Relaxed structures from a DFT study of S in place of O at the 180° domain wall on (21-30) in wurtzite ZnO

They can include metastable forms and reference structures, such as a clean host or a free molecule. Learned potentials proposed many of the starting structures, and made any amorphous part.

The defect with the wall at one place (O107SZn108), relaxed in r2SCAN+rVV10:
216
Lattice="10.3901 0 0 0 8.5351 0 -0.0003 3.0373 28.6637" pbc="T T T"
O 2.867 0.249 0.385
O 8.059 0.249 0.39
Zn 4.894 0.263 0.396
Zn 10.086 0.265 0.4
O 5.462 2.072 0.749
O 0.269 2.072 0.751
Zn 2.296 2.053 0.753
Zn 7.489 2.055 0.757
O 2.864 5.741 1.457
Zn 4.889 5.746 1.474
O 8.057 5.742 1.463
Zn 10.082 5.748 1.477
O 0.289 7.57 1.786
Zn 2.26 7.561 1.772
O 5.483 7.569 1.788
Zn 7.454 7.562 1.779
O 2.884 2.692 2.494
Zn 4.853 2.694 2.49
O 8.077 2.693 2.5
Zn 10.047 2.696 2.49
Zn 2.257 4.516 2.84
Zn 7.452 4.518 2.85
O 0.286 4.515 2.854
O 5.482 4.515 2.853
O 2.881 8.181 3.535
Zn 4.849 8.184 3.545
O 8.073 8.18 3.545
Zn 10.041 8.187 3.54
O 0.283 1.473 3.894
Zn 2.252 1.467 3.896
O 5.478 1.472 3.898
Zn 7.447 1.469 3.903
O 2.881 5.126 4.601
Zn 4.85 5.128 4.61
O 8.075 5.126 4.614
Zn 10.044 5.129 4.611
O 0.283 6.958 4.931
Zn 2.254 6.956 4.931
O 5.479 6.957 4.94
Zn 7.449 6.957 4.947
O 2.882 2.079 5.65
Zn 10.044 2.083 5.648
Zn 4.852 2.08 5.655
O 8.074 2.081 5.66
O 0.284 3.905 6.007
Zn 2.255 3.905 6.002
O 5.479 3.905 6.008
Zn 7.448 3.907 6.019
O 2.883 7.568 6.686
Zn 4.853 7.567 6.697
O 8.073 7.571 6.708
Zn 10.043 7.579 6.681
O 0.285 0.863 7.05
Zn 2.256 0.855 7.051
O 5.477 0.858 7.058
Zn 7.446 0.863 7.067
O 2.883 4.511 7.761
Zn 4.855 4.512 7.769
O 8.077 4.514 7.78
Zn 10.048 4.512 7.766
O 0.283 6.346 8.063
Zn 2.251 6.342 8.079
O 5.484 6.343 8.094
Zn 7.451 6.344 8.107
O 2.878 1.466 8.809
Zn 4.848 1.474 8.813
O 8.078 1.468 8.825
Zn 10.047 1.482 8.801
O 0.267 3.303 9.183
Zn 2.233 3.286 9.15
O 5.5 3.291 9.162
Zn 7.471 3.297 9.198
O 2.898 6.969 9.82
Zn 4.863 6.964 9.847
Zn 10.037 6.955 9.81
O 8.068 6.947 9.88
O 0.277 8.771 10.188
Zn 2.248 8.774 10.214
O 5.486 8.783 10.213
Zn 7.453 8.78 10.23
O 2.902 3.889 10.896
Zn 4.87 3.901 10.917
O 8.084 3.913 10.975
Zn 10.066 3.935 10.974
Zn 2.368 5.72 11.202
O 0.338 5.754 11.164
O 5.417 5.734 11.251
Zn 7.446 5.735 11.275
Zn 10.048 9.434 11.905
O 2.873 9.365 11.956
Zn 4.9 9.393 11.961
O 8.033 9.412 11.983
O 0.338 2.65 12.277
Zn 2.364 2.658 12.289
O 5.414 2.684 12.331
Zn 7.444 2.684 12.359
Zn 0.408 6.513 12.945
O 2.425 6.345 13.071
Zn 5.371 6.35 13.117
O 7.392 6.371 13.125
Zn 8.088 8.132 13.488
Zn 2.911 8.172 13.512
O 4.925 8.189 13.508
O 10.124 8.232 13.454
Zn 0.406 3.029 14.185
O 2.424 3.218 14.179
O 7.385 3.247 14.232
Zn 5.364 3.258 14.21
Zn 2.854 5.101 14.53
O 4.855 5.116 14.546
Zn 7.826 5.111 14.541
S 10.079 5.109 14.517
Zn 0.306 8.679 15.267
O 2.28 8.741 15.257
Zn 5.564 8.765 15.252
O 7.532 8.754 15.254
Zn 2.931 2.021 15.638
O 4.893 2.033 15.643
O 10.097 1.976 15.639
Zn 8.122 2.07 15.588
Zn 5.436 5.725 16.331
O 2.374 5.722 16.351
O 7.403 5.733 16.357
Zn 0.421 5.771 16.537
Zn 8.117 7.53 16.679
Zn 2.948 7.57 16.687
O 4.907 7.578 16.676
O 10.091 7.569 16.756
Zn 0.315 2.672 17.378
O 2.289 2.661 17.377
Zn 5.554 2.666 17.378
O 7.522 2.675 17.367
O 4.903 4.48 17.747
Zn 8.12 4.516 17.716
Zn 2.942 4.471 17.756
O 10.094 4.488 17.814
O 2.312 8.168 18.445
Zn 5.54 8.167 18.437
O 7.508 8.169 18.439
Zn 0.341 8.2 18.494
Zn 2.94 9.997 18.794
O 4.91 9.994 18.791
Zn 8.13 9.998 18.785
O 10.099 10.016 18.816
O 2.309 5.114 19.501
Zn 5.543 5.116 19.491
O 7.511 5.117 19.492
Zn 0.339 5.115 19.558
Zn 2.942 6.942 19.844
O 4.912 6.943 19.84
Zn 8.133 6.946 19.842
O 10.105 6.949 19.87
Zn 5.536 10.605 20.548
O 7.506 10.605 20.548
Zn 0.344 10.614 20.57
O 2.315 10.607 20.552
Zn 2.945 3.898 20.906
O 4.913 3.899 20.899
Zn 8.13 3.897 20.897
O 10.099 3.894 20.942
Zn 0.345 7.563 21.623
O 2.316 7.557 21.602
Zn 5.539 7.557 21.597
O 7.509 7.558 21.602
Zn 2.942 9.384 21.955
O 4.912 9.384 21.954
Zn 8.135 9.386 21.952
O 10.106 9.387 21.967
Zn 0.347 4.514 22.686
O 2.317 4.512 22.66
Zn 5.539 4.511 22.656
O 7.508 4.511 22.657
Zn 2.945 6.339 23.008
O 4.914 6.339 23.005
Zn 8.136 6.338 23.006
O 10.106 6.34 23.021
Zn 0.343 9.998 23.724
O 2.315 9.995 23.714
Zn 5.54 9.995 23.713
O 7.51 9.995 23.713
Zn 2.946 3.286 24.056
O 4.914 3.289 24.057
Zn 8.138 3.288 24.054
O 10.106 3.287 24.075
O 2.316 6.947 24.764
O 7.511 6.947 24.764
Zn 0.347 6.954 24.773
Zn 5.542 6.952 24.76
Zn 2.946 8.771 25.112
O 4.914 8.775 25.117
Zn 8.14 8.771 25.113
O 10.108 8.776 25.125
Zn 0.343 3.903 25.83
O 2.313 3.904 25.81
Zn 5.537 3.902 25.818
O 7.507 3.905 25.811
Zn 2.942 5.726 26.171
O 4.911 5.728 26.163
Zn 8.135 5.726 26.172
O 10.105 5.728 26.171
Zn 0.338 9.393 26.889
O 2.311 9.384 26.871
Zn 5.534 9.392 26.882
O 7.506 9.384 26.872
Zn 2.908 11.206 27.186
O 4.932 11.212 27.201
Zn 8.099 11.207 27.19
O 10.124 11.211 27.208
O 2.331 6.348 27.911
O 7.526 6.349 27.914
Zn 0.303 6.368 27.911
Zn 5.499 6.365 27.906
Zn 2.902 8.157 28.262
O 4.929 8.171 28.273
Zn 8.094 8.158 28.266
O 10.122 8.172 28.278

The defect with the wall at one place (O107SZn108), relaxed in r2SCAN+rVV10:
216
Lattice="10.3901 0 0 0 8.5351 0 -0.0003 3.0373 28.6637" pbc="T T T"
O 2.864 0.247 0.389
O 8.055 0.248 0.386
Zn 4.891 0.264 0.401
Zn 10.083 0.265 0.399
O 0.265 2.071 0.751
Zn 2.293 2.052 0.756
O 5.458 2.073 0.753
Zn 7.485 2.053 0.755
O 2.858 5.741 1.458
Zn 4.882 5.748 1.476
O 8.051 5.741 1.457
Zn 10.076 5.748 1.473
O 0.283 7.569 1.786
Zn 2.255 7.56 1.777
O 5.476 7.57 1.794
Zn 7.447 7.561 1.774
O 2.876 2.692 2.499
Zn 4.845 2.694 2.494
O 8.069 2.692 2.498
Zn 10.039 2.696 2.488
Zn 2.248 4.517 2.841
Zn 7.443 4.518 2.842
O 0.278 4.515 2.85
O 5.472 4.516 2.856
O 2.87 8.18 3.542
O 8.063 8.181 3.54
Zn 10.031 8.187 3.537
Zn 4.838 8.184 3.551
O 0.272 1.473 3.894
Zn 2.242 1.467 3.9
O 5.466 1.473 3.904
Zn 7.434 1.469 3.899
O 2.868 5.129 4.603
Zn 4.836 5.131 4.612
O 8.062 5.129 4.605
Zn 10.031 5.132 4.604
O 0.271 6.959 4.929
Zn 2.242 6.958 4.944
Zn 7.433 6.958 4.939
O 5.463 6.959 4.952
Zn 10.029 2.083 5.646
O 2.866 2.079 5.656
Zn 4.836 2.081 5.661
O 8.059 2.082 5.656
O 0.267 3.905 5.998
Zn 2.237 3.906 6
O 5.462 3.908 6.011
Zn 7.432 3.908 6.006
O 2.864 7.57 6.703
Zn 4.833 7.571 6.709
O 8.055 7.574 6.699
Zn 10.026 7.581 6.675
O 0.267 0.865 7.05
Zn 2.238 0.86 7.062
O 5.457 0.862 7.07
Zn 7.427 0.864 7.06
O 2.863 4.514 7.757
Zn 4.832 4.515 7.769
O 8.053 4.522 7.765
Zn 10.024 4.516 7.753
O 0.27 6.344 8.054
Zn 2.239 6.341 8.104
O 5.45 6.346 8.116
Zn 7.417 6.349 8.093
O 2.858 1.472 8.823
Zn 4.83 1.473 8.831
O 8.055 1.474 8.818
Zn 10.026 1.487 8.801
O 0.253 3.31 9.166
Zn 2.221 3.3 9.157
O 5.466 3.3 9.173
Zn 7.437 3.301 9.172
Zn 10.01 6.973 9.778
O 2.85 6.945 9.865
Zn 4.816 6.959 9.873
O 8.042 6.962 9.852
O 0.255 8.778 10.185
Zn 2.225 8.769 10.213
O 5.454 8.78 10.23
Zn 7.419 8.787 10.216
O 2.864 3.927 10.902
Zn 4.833 3.914 10.928
O 8.062 3.913 10.938
Zn 10.041 3.922 10.949
Zn 7.397 5.734 11.243
O 0.253 5.771 11.185
Zn 2.225 5.742 11.299
O 5.436 5.742 11.287
Zn 10.019 9.422 11.929
O 2.873 9.341 11.975
Zn 4.841 9.374 12.006
O 8.047 9.415 11.976
O 0.33 2.652 12.252
Zn 2.363 2.657 12.269
O 5.403 2.679 12.323
Zn 7.428 2.699 12.321
Zn 9.962 6.533 12.825
O 2.845 6.329 13.046
O 7.959 6.385 12.991
Zn 4.862 6.358 13.054
Zn 2.268 8.141 13.39
O 5.429 8.176 13.423
Zn 7.449 8.206 13.383
O 0.236 8.258 13.369
Zn 0.421 2.995 14.161
O 2.45 3.185 14.16
Zn 5.402 3.276 14.2
O 7.437 3.279 14.193
Zn 7.952 5.118 14.519
S 10.283 5.12 14.54
Zn 2.819 5.067 14.57
O 4.888 5.105 14.565
Zn 0.283 8.669 15.293
O 2.31 8.724 15.268
Zn 5.523 8.767 15.294
O 7.549 8.771 15.259
Zn 2.951 1.997 15.619
O 4.919 2.045 15.633
O 10.108 1.973 15.63
Zn 8.131 2.079 15.563
Zn 5.484 5.712 16.317
O 7.459 5.731 16.31
O 2.416 5.712 16.391
Zn 0.463 5.787 16.599
Zn 8.124 7.541 16.663
Zn 2.972 7.563 16.683
O 4.934 7.559 16.691
O 10.099 7.569 16.775
Zn 0.343 2.672 17.366
O 2.317 2.653 17.366
Zn 5.579 2.665 17.376
O 7.547 2.68 17.352
Zn 8.142 4.52 17.703
Zn 2.987 4.451 17.774
O 4.947 4.481 17.751
O 10.115 4.48 17.828
O 2.332 8.162 18.448
O 7.528 8.168 18.435
Zn 0.365 8.207 18.508
Zn 5.561 8.164 18.451
Zn 2.958 9.992 18.789
O 4.929 9.993 18.786
Zn 8.15 10.001 18.771
O 10.119 10.022 18.811
O 2.331 5.105 19.509
Zn 5.567 5.115 19.498
O 7.535 5.119 19.481
Zn 0.361 5.109 19.57
Zn 2.959 6.935 19.847
O 4.929 6.939 19.847
Zn 8.155 6.948 19.838
O 10.127 6.945 19.872
O 2.332 10.603 20.549
Zn 5.553 10.602 20.545
O 7.523 10.604 20.537
Zn 0.36 10.614 20.568
Zn 2.964 3.89 20.915
O 4.932 3.895 20.902
Zn 8.144 3.897 20.891
O 10.112 3.889 20.949
Zn 0.36 7.561 21.628
O 2.331 7.553 21.605
Zn 5.554 7.556 21.603
O 7.524 7.557 21.598
Zn 8.148 9.386 21.945
Zn 2.955 9.381 21.954
O 4.926 9.383 21.952
O 10.119 9.386 21.964
Zn 0.358 4.512 22.691
O 2.328 4.509 22.665
Zn 5.552 4.509 22.66
O 7.52 4.51 22.652
Zn 2.956 6.336 23.011
O 4.925 6.336 23.008
Zn 8.146 6.336 23.004
O 10.117 6.338 23.023
Zn 0.352 9.996 23.723
O 2.325 9.993 23.712
Zn 5.549 9.994 23.712
O 7.52 9.994 23.706
Zn 2.955 3.283 24.06
O 4.923 3.287 24.06
Zn 8.146 3.287 24.051
O 10.114 3.284 24.077
O 2.323 6.945 24.766
O 7.518 6.945 24.762
Zn 0.354 6.953 24.775
Zn 5.549 6.95 24.764
Zn 2.952 8.769 25.112
O 4.921 8.774 25.117
Zn 8.146 8.77 25.108
O 10.114 8.774 25.123
Zn 0.347 3.901 25.832
O 2.318 3.902 25.813
Zn 5.542 3.901 25.821
O 7.511 3.903 25.807
Zn 2.946 5.724 26.174
O 4.915 5.727 26.166
Zn 8.139 5.724 26.171
O 10.108 5.726 26.172
Zn 0.341 9.392 26.888
O 2.313 9.382 26.87
Zn 5.536 9.392 26.883
O 7.508 9.383 26.867
Zn 2.909 11.203 27.191
O 4.934 11.212 27.206
Zn 8.101 11.205 27.186
O 10.126 11.21 27.209
O 2.332 6.346 27.914
O 7.525 6.346 27.911
Zn 0.304 6.367 27.911
Zn 5.498 6.366 27.908
Zn 2.901 8.155 28.263
O 4.928 8.172 28.275
Zn 8.093 8.156 28.261
O 10.121 8.171 28.275

The defect with the wall at one place (O107SZn108), relaxed in r2SCAN+rVV10:
216
Lattice="10.3901 0 0 0 8.5351 0 -0.0003 3.0373 28.6637" pbc="T T T"
O 2.866 0.247 0.392
O 8.057 0.248 0.389
Zn 4.893 0.266 0.402
Zn 10.085 0.266 0.403
O 0.267 2.074 0.752
Zn 2.294 2.053 0.758
O 5.459 2.076 0.753
Zn 7.486 2.054 0.754
O 2.858 5.741 1.462
Zn 4.882 5.75 1.478
O 8.052 5.741 1.459
Zn 10.077 5.75 1.476
O 0.284 7.571 1.79
Zn 2.255 7.562 1.781
O 5.476 7.572 1.796
Zn 7.447 7.561 1.775
O 2.874 2.693 2.501
Zn 4.843 2.696 2.493
O 8.069 2.693 2.498
Zn 10.038 2.698 2.488
Zn 2.247 4.519 2.847
Zn 7.441 4.518 2.842
O 0.277 4.516 2.853
O 5.471 4.518 2.859
O 2.867 8.181 3.548
O 8.061 8.181 3.542
Zn 10.029 8.187 3.541
Zn 4.835 8.186 3.552
O 0.27 1.474 3.893
Zn 2.239 1.469 3.902
O 5.463 1.475 3.903
Zn 7.431 1.469 3.896
O 2.863 5.129 4.612
Zn 4.831 5.131 4.614
O 8.059 5.129 4.606
Zn 10.028 5.132 4.607
O 0.268 6.959 4.933
Zn 7.429 6.958 4.938
Zn 2.238 6.959 4.95
O 5.459 6.96 4.952
Zn 10.025 2.084 5.644
O 2.86 2.083 5.66
Zn 4.829 2.083 5.658
O 8.054 2.082 5.653
O 0.263 3.906 6.001
Zn 2.233 3.91 6.015
O 5.455 3.909 6.014
Zn 7.425 3.907 6.004
O 2.856 7.571 6.712
Zn 4.826 7.571 6.708
O 8.051 7.57 6.699
Zn 10.022 7.578 6.68
O 0.259 0.865 7.046
Zn 2.23 0.863 7.064
O 5.452 0.862 7.064
Zn 7.421 0.861 7.053
O 2.854 4.517 7.776
Zn 4.823 4.517 7.772
O 8.046 4.516 7.764
Zn 10.017 4.514 7.754
O 0.264 6.342 8.061
Zn 2.233 6.348 8.118
O 5.444 6.348 8.114
Zn 7.412 6.344 8.09
O 2.852 1.479 8.822
Zn 4.822 1.473 8.821
O 8.043 1.47 8.813
Zn 10.014 1.487 8.795
O 0.249 3.306 9.167
Zn 2.219 3.304 9.185
O 5.448 3.299 9.179
Zn 7.419 3.296 9.169
O 8.041 6.951 9.849
Zn 10.01 6.966 9.79
O 2.842 6.957 9.884
Zn 4.81 6.957 9.873
O 0.258 8.778 10.171
Zn 2.227 8.79 10.222
O 5.44 8.783 10.226
Zn 7.406 8.773 10.203
O 2.826 3.912 10.949
Zn 4.794 3.906 10.932
O 8.055 3.899 10.929
Zn 10.027 3.934 10.93
Zn 7.386 5.718 11.232
O 0.258 5.774 11.206
Zn 2.231 5.748 11.316
O 5.426 5.73 11.27
Zn 10.023 9.389 11.912
O 2.842 9.399 11.986
Zn 4.81 9.389 11.99
O 8.052 9.38 11.958
O 0.269 2.656 12.283
O 5.438 2.68 12.319
Zn 7.4 2.666 12.307
Zn 2.244 2.697 12.386
Zn 9.928 6.521 12.855
O 7.969 6.359 12.988
O 2.915 6.342 13.064
Zn 4.894 6.342 13.067
O 0.256 8.245 13.358
Zn 2.287 8.155 13.378
O 5.417 8.191 13.397
Zn 7.434 8.188 13.364
Zn 9.959 3.022 14.037
O 7.929 3.192 14.105
O 2.93 3.292 14.108
Zn 4.964 3.297 14.108
Zn 7.565 5.09 14.447
S 0.088 5.128 14.513
Zn 2.42 5.116 14.508
O 5.493 5.124 14.465
Zn 0.302 8.697 15.276
O 7.526 8.705 15.253
O 2.332 8.756 15.254
Zn 5.498 8.763 15.271
Zn 2.926 2.034 15.611
O 4.959 2.048 15.631
Zn 8.028 1.988 15.66
O 10.065 1.953 15.652
Zn 5.526 5.717 16.337
O 7.539 5.697 16.328
O 2.446 5.735 16.39
Zn 0.452 5.791 16.629
O 4.945 7.549 16.681
Zn 8.16 7.507 16.658
Zn 2.981 7.585 16.674
O 10.133 7.583 16.765
Zn 0.345 2.667 17.34
O 2.324 2.667 17.358
Zn 5.558 2.669 17.38
O 7.527 2.671 17.4
O 4.953 4.493 17.744
Zn 8.171 4.5 17.721
Zn 2.991 4.469 17.766
O 10.142 4.47 17.845
O 2.346 8.171 18.445
Zn 5.578 8.166 18.438
O 7.545 8.158 18.426
Zn 0.378 8.214 18.507
Zn 2.962 10.002 18.787
O 4.932 9.988 18.791
Zn 8.167 9.982 18.798
O 10.134 10.028 18.813
O 2.349 5.111 19.511
Zn 5.581 5.117 19.497
O 7.547 5.112 19.492
Zn 0.38 5.109 19.586
Zn 2.976 6.944 19.841
O 4.946 6.943 19.84
Zn 8.166 6.942 19.837
O 10.14 6.947 19.869
O 2.343 10.609 20.549
Zn 5.562 10.6 20.547
Zn 0.371 10.617 20.57
O 7.532 10.599 20.552
Zn 2.978 3.895 20.916
O 4.945 3.896 20.899
Zn 8.154 3.892 20.901
O 10.123 3.89 20.959
Zn 0.372 7.561 21.626
O 2.343 7.556 21.601
Zn 5.565 7.557 21.599
O 7.536 7.555 21.597
Zn 2.965 9.383 21.954
O 4.936 9.382 21.955
Zn 8.16 9.381 21.956
O 10.132 9.386 21.966
Zn 0.37 4.513 22.7
O 2.34 4.511 22.666
Zn 5.561 4.509 22.66
O 7.529 4.51 22.659
Zn 2.966 6.34 23.009
O 4.935 6.338 23.005
Zn 8.156 6.336 23.005
O 10.127 6.34 23.023
Zn 0.362 9.997 23.726
O 2.334 9.994 23.712
Zn 5.557 9.994 23.715
O 7.528 9.993 23.713
Zn 2.964 3.284 24.063
O 4.931 3.288 24.06
Zn 8.154 3.286 24.057
O 10.122 3.284 24.082
O 2.331 6.946 24.765
O 7.525 6.946 24.762
Zn 0.362 6.955 24.776
Zn 5.556 6.952 24.762
Zn 2.96 8.771 25.114
O 4.928 8.775 25.119
Zn 8.153 8.77 25.114
O 10.122 8.776 25.126
Zn 0.354 3.903 25.838
O 2.324 3.903 25.814
Zn 5.547 3.902 25.823
O 7.517 3.903 25.811
Zn 2.951 5.726 26.175
O 4.921 5.728 26.165
Zn 8.144 5.725 26.172
O 10.114 5.728 26.172
Zn 0.346 9.394 26.891
O 2.319 9.383 26.871
Zn 5.54 9.393 26.886
O 7.512 9.383 26.87
Zn 2.914 11.204 27.193
O 4.938 11.214 27.207
Zn 8.106 11.205 27.189
O 10.131 11.211 27.213
O 2.336 6.347 27.914
O 7.528 6.347 27.912
Zn 0.308 6.369 27.912
Zn 5.501 6.369 27.908
Zn 2.903 8.156 28.266
O 4.931 8.174 28.278
Zn 8.097 8.156 28.264
O 10.124 8.173 28.278

The defect with the wall at one place (O107SZn108), relaxed in r2SCAN+rVV10:
216
Lattice="10.3901 0 0 0 8.5351 0 -0.0003 3.0373 28.6637" pbc="T T T"
O 2.865 0.247 0.391
O 8.055 0.248 0.386
Zn 4.892 0.266 0.401
Zn 10.083 0.266 0.403
O 0.265 2.073 0.754
Zn 2.293 2.052 0.76
O 5.457 2.076 0.753
Zn 7.485 2.054 0.755
O 2.857 5.74 1.464
Zn 4.881 5.749 1.479
O 8.05 5.741 1.459
Zn 10.075 5.749 1.478
O 0.282 7.57 1.788
Zn 2.254 7.561 1.78
O 5.474 7.572 1.794
Zn 7.446 7.561 1.773
O 2.873 2.692 2.503
Zn 4.842 2.695 2.493
O 8.067 2.692 2.498
Zn 10.037 2.696 2.49
Zn 2.246 4.518 2.849
Zn 7.44 4.517 2.842
O 0.275 4.515 2.855
O 5.469 4.516 2.86
O 2.865 8.18 3.547
O 8.059 8.18 3.54
Zn 10.028 8.187 3.54
Zn 4.833 8.185 3.55
O 0.268 1.472 3.895
Zn 2.237 1.468 3.905
O 5.461 1.474 3.903
Zn 7.43 1.467 3.898
O 2.861 5.127 4.614
Zn 4.829 5.129 4.615
O 8.057 5.127 4.606
Zn 10.026 5.129 4.609
O 0.266 6.958 4.931
Zn 2.236 6.958 4.949
O 5.457 6.958 4.949
Zn 7.427 6.956 4.936
Zn 10.023 2.082 5.646
O 2.858 2.08 5.663
Zn 4.827 2.081 5.659
O 8.052 2.079 5.655
O 0.261 3.903 6.004
Zn 2.231 3.907 6.018
O 5.453 3.906 6.015
Zn 7.423 3.904 6.004
O 2.854 7.57 6.711
Zn 4.823 7.57 6.704
O 8.048 7.569 6.695
Zn 10.019 7.577 6.678
O 0.257 0.862 7.05
Zn 2.228 0.861 7.068
O 5.449 0.859 7.065
Zn 7.42 0.858 7.056
O 2.851 4.513 7.78
Zn 4.821 4.512 7.773
O 8.044 4.512 7.764
Zn 10.016 4.51 7.759
O 0.262 6.339 8.056
Zn 2.231 6.345 8.115
O 5.442 6.345 8.108
Zn 7.41 6.341 8.085
O 2.848 1.475 8.827
Zn 4.819 1.47 8.822
O 8.04 1.465 8.816
Zn 10.011 1.484 8.798
O 0.245 3.303 9.174
Zn 2.216 3.3 9.191
O 5.445 3.295 9.181
Zn 7.417 3.292 9.169
O 8.04 6.951 9.842
Zn 10.008 6.965 9.783
O 2.838 6.956 9.879
Zn 4.805 6.956 9.863
O 0.254 8.775 10.178
Zn 2.224 8.787 10.233
O 5.437 8.778 10.226
Zn 7.406 8.77 10.213
Zn 4.793 3.899 10.937
O 8.051 3.898 10.928
Zn 10.025 3.922 10.944
O 2.824 3.907 10.957
Zn 7.383 5.719 11.222
O 0.257 5.768 11.193
Zn 2.23 5.748 11.312
O 5.423 5.727 11.258
Zn 10.01 9.398 11.912
O 2.838 9.388 11.998
Zn 4.804 9.386 11.984
O 8.043 9.374 11.968
O 0.261 2.655 12.304
O 5.428 2.676 12.33
Zn 7.389 2.662 12.299
Zn 2.234 2.688 12.383
Zn 9.913 6.513 12.83
O 7.958 6.365 12.976
O 2.919 6.345 13.055
Zn 4.897 6.337 13.05
O 0.269 8.236 13.356
Zn 2.245 8.151 13.413
O 5.448 8.189 13.401
Zn 7.412 8.193 13.415
Zn 9.94 3.003 14.092
O 7.976 3.193 14.091
O 2.928 3.274 14.132
Zn 4.908 3.28 14.133
O 5.487 5.113 14.446
Zn 7.558 5.09 14.425
S 0.091 5.133 14.493
Zn 2.423 5.124 14.493
O 8.079 8.729 15.164
Zn 10.116 8.687 15.172
O 2.849 8.763 15.169
Zn 4.877 8.795 15.153
Zn 7.474 1.992 15.539
Zn 2.303 2.055 15.515
O 0.274 1.97 15.558
O 5.453 2.057 15.551
Zn 5.519 5.729 16.31
O 7.534 5.694 16.307
O 2.443 5.731 16.38
Zn 0.443 5.798 16.605
Zn 8.116 7.49 16.696
Zn 2.954 7.562 16.719
O 4.973 7.554 16.674
O 10.143 7.58 16.78
Zn 0.32 2.678 17.392
O 2.349 2.675 17.382
Zn 5.537 2.682 17.41
O 7.564 2.664 17.379
O 4.959 4.506 17.732
Zn 8.165 4.492 17.7
Zn 2.994 4.47 17.759
O 10.138 4.483 17.838
Zn 5.569 8.169 18.424
O 7.538 8.16 18.436
Zn 0.375 8.216 18.503
O 2.346 8.176 18.46
Zn 2.965 10.009 18.788
O 4.936 9.992 18.795
Zn 8.159 9.989 18.784
O 10.128 10.026 18.826
O 2.352 5.118 19.506
Zn 5.584 5.127 19.491
O 7.55 5.114 19.478
Zn 0.383 5.119 19.58
Zn 8.17 6.94 19.843
O 4.947 6.95 19.839
Zn 2.979 6.944 19.855
O 10.141 6.952 19.874
O 7.535 10.601 20.547
Zn 0.375 10.62 20.58
O 2.345 10.61 20.555
Zn 5.567 10.605 20.554
Zn 2.978 3.899 20.912
O 4.947 3.902 20.892
Zn 8.157 3.896 20.891
O 10.126 3.896 20.953
Zn 0.373 7.565 21.63
O 2.344 7.56 21.609
Zn 5.567 7.561 21.599
O 7.538 7.557 21.598
Zn 2.967 9.387 21.959
O 4.937 9.386 21.956
Zn 8.161 9.385 21.953
O 10.132 9.389 21.971
Zn 0.371 4.516 22.696
O 2.341 4.513 22.663
Zn 5.563 4.513 22.655
O 7.531 4.511 22.651
Zn 2.968 6.34 23.014
O 4.937 6.34 23.004
Zn 8.157 6.337 23.006
O 10.128 6.341 23.025
Zn 0.363 9.999 23.73
O 2.335 9.997 23.717
Zn 5.559 9.997 23.717
O 7.529 9.995 23.712
Zn 2.965 3.288 24.061
O 4.933 3.292 24.056
Zn 8.155 3.289 24.052
O 10.123 3.288 24.08
O 2.332 6.948 24.768
O 7.526 6.947 24.762
Zn 0.362 6.956 24.779
Zn 5.557 6.953 24.763
Zn 2.96 8.772 25.117
O 4.928 8.777 25.119
Zn 8.153 8.771 25.113
O 10.122 8.777 25.128
Zn 0.354 3.905 25.836
O 2.325 3.905 25.814
Zn 5.548 3.904 25.821
O 7.517 3.905 25.808
Zn 2.952 5.726 26.178
O 4.921 5.73 26.164
Zn 8.144 5.726 26.173
O 10.114 5.729 26.174
Zn 0.346 9.395 26.894
O 2.318 9.384 26.874
Zn 5.54 9.395 26.888
O 7.512 9.384 26.87
Zn 2.913 11.205 27.192
O 4.938 11.216 27.205
Zn 8.106 11.206 27.186
O 10.13 11.213 27.212
O 2.335 6.346 27.917
O 7.527 6.347 27.912
Zn 0.308 6.369 27.915
Zn 5.5 6.37 27.909
Zn 2.902 8.156 28.268
O 4.93 8.175 28.278
Zn 8.097 8.156 28.263
O 10.124 8.173 28.279
